Relaxed structures from a DFT study of the etch step *Ga + *OH + HF(g) + H2O(g) → *Ga-F + H2O(g) + H2O(g) (HF turning OH into H2O, with H2O as the proton's relay) on GaN(10-10), with one OH on each top Ga and one H on each top N

They can include metastable forms, forms that only their symmetry keeps from distorting, and reference structures, such as a clean host or a free molecule. Many lattices were held, and may come from another functional. Learned potentials proposed many of the starting structures, and made any amorphous part.

A slab (1 F, 48 Ga, 23 H, 48 N and 11 O atoms), relaxed in r2SCAN+rVV10 with the first 66 atoms held:
131
Lattice="10.8451 0 0 -4.9375 9.0948 0 0 0 30" pbc="T T F"
H 3.904 1.335 6
H 6.695 2.85 6.001
H -1.358 4.366 6.001
H 1.434 5.881 6
H 4.227 7.397 6
H -3.826 8.913 6
O 1.875 0.175 6.474
O 4.667 1.692 6.474
O 7.458 3.207 6.474
O -0.595 4.723 6.474
O 2.197 6.238 6.474
O 4.99 7.754 6.474
H 8.355 1.286 7.27
H 0.302 2.801 7.27
H 3.094 4.317 7.27
H 5.886 5.833 7.27
H -2.167 7.349 7.27
H 0.626 8.865 7.27
Ga 1.416 0.73 8.147
Ga 4.208 2.245 8.147
Ga 7 3.761 8.147
Ga -1.053 5.277 8.147
Ga 1.739 6.793 8.147
Ga 4.531 8.308 8.147
N 8.535 0.926 8.213
N 0.482 2.442 8.213
N 3.275 3.957 8.213
N 6.067 5.473 8.213
N -1.986 6.989 8.213
N 0.806 8.505 8.213
Ga 6.812 0.773 9.089
N 3.098 0.956 9.089
Ga -1.241 2.288 9.089
N 5.89 2.471 9.089
Ga 1.551 3.804 9.089
N -2.163 3.987 9.089
Ga 4.343 5.32 9.089
N 0.629 5.503 9.089
Ga -3.71 6.836 9.089
N 3.421 7.019 9.089
Ga -0.918 8.352 9.089
N -4.632 8.535 9.089
Ga 0.002 0.001 10.917
N 7.124 0.199 10.915
Ga 2.794 1.516 10.917
N -0.929 1.715 10.915
Ga 5.586 3.032 10.918
N 1.863 3.231 10.915
Ga -2.467 4.548 10.918
N 4.656 4.747 10.915
Ga 0.325 6.064 10.917
N -3.397 6.262 10.915
Ga 3.117 7.58 10.917
N -0.605 7.778 10.915
Ga 5.424 0.001 11.837
N 1.702 0.199 11.839
Ga 8.216 1.518 11.838
N 4.494 1.715 11.839
Ga 0.163 3.033 11.837
N 7.285 3.231 11.841
Ga 2.955 4.549 11.837
N -0.767 4.746 11.839
Ga 5.747 6.064 11.838
N 2.025 6.262 11.839
Ga -2.306 7.58 11.837
N 4.817 7.778 11.839
Ga 1.397 0.76 13.674
N 8.518 0.954 13.674
Ga 4.192 2.276 13.675
N 0.469 2.474 13.667
Ga 6.981 3.789 13.677
N 3.262 3.99 13.67
Ga -1.071 5.306 13.676
N 6.05 5.503 13.671
Ga 1.721 6.824 13.676
N -2.005 7.017 13.666
Ga 4.513 8.336 13.677
N 0.792 8.538 13.675
Ga 6.825 0.755 14.607
N 3.097 0.958 14.598
Ga -1.232 2.277 14.591
N 5.891 2.469 14.607
Ga 1.561 3.79 14.592
N -2.164 3.989 14.6
Ga 4.352 5.307 14.597
N 0.63 5.504 14.601
Ga -3.703 6.821 14.595
N 3.418 7.022 14.608
Ga -0.916 8.336 14.582
N -4.631 8.535 14.599
Ga -0.007 0.019 16.427
Ga 2.78 1.534 16.425
N -0.921 1.721 16.41
Ga 5.584 3.052 16.435
N 1.867 3.235 16.419
Ga -2.476 4.561 16.43
N 4.658 4.749 16.426
Ga 0.316 6.077 16.429
N -3.399 6.26 16.422
Ga 3.116 7.593 16.441
N -0.615 7.772 16.408
N 7.126 0.198 16.455
N 1.72 0.171 17.306
N 4.507 1.688 17.312
N 7.306 3.198 17.316
N -0.751 4.718 17.308
N 2.04 6.235 17.319
N 4.838 7.753 17.312
Ga 0.478 9.076 17.326
Ga 8.25 1.491 17.396
Ga 0.179 3.005 17.363
Ga 2.975 4.514 17.369
Ga 5.762 6.04 17.375
Ga -2.297 7.55 17.367
H 1.511 0.526 18.247
H 4.632 8.133 18.247
H 4.301 2.034 18.257
H 7.096 3.559 18.255
H -0.961 5.069 18.25
H 1.854 6.563 18.273
O 8.67 0.821 19.029
O 0.444 2.313 19.034
O 3.191 3.811 19.041
O 5.982 5.319 19.039
O -2.093 6.832 19.035
F 0.597 8.378 18.982
H 9.425 1.296 19.409
H 1.167 2.768 19.491
H 3.904 4.257 19.521
H 6.688 5.77 19.523
H -1.408 7.294 19.535
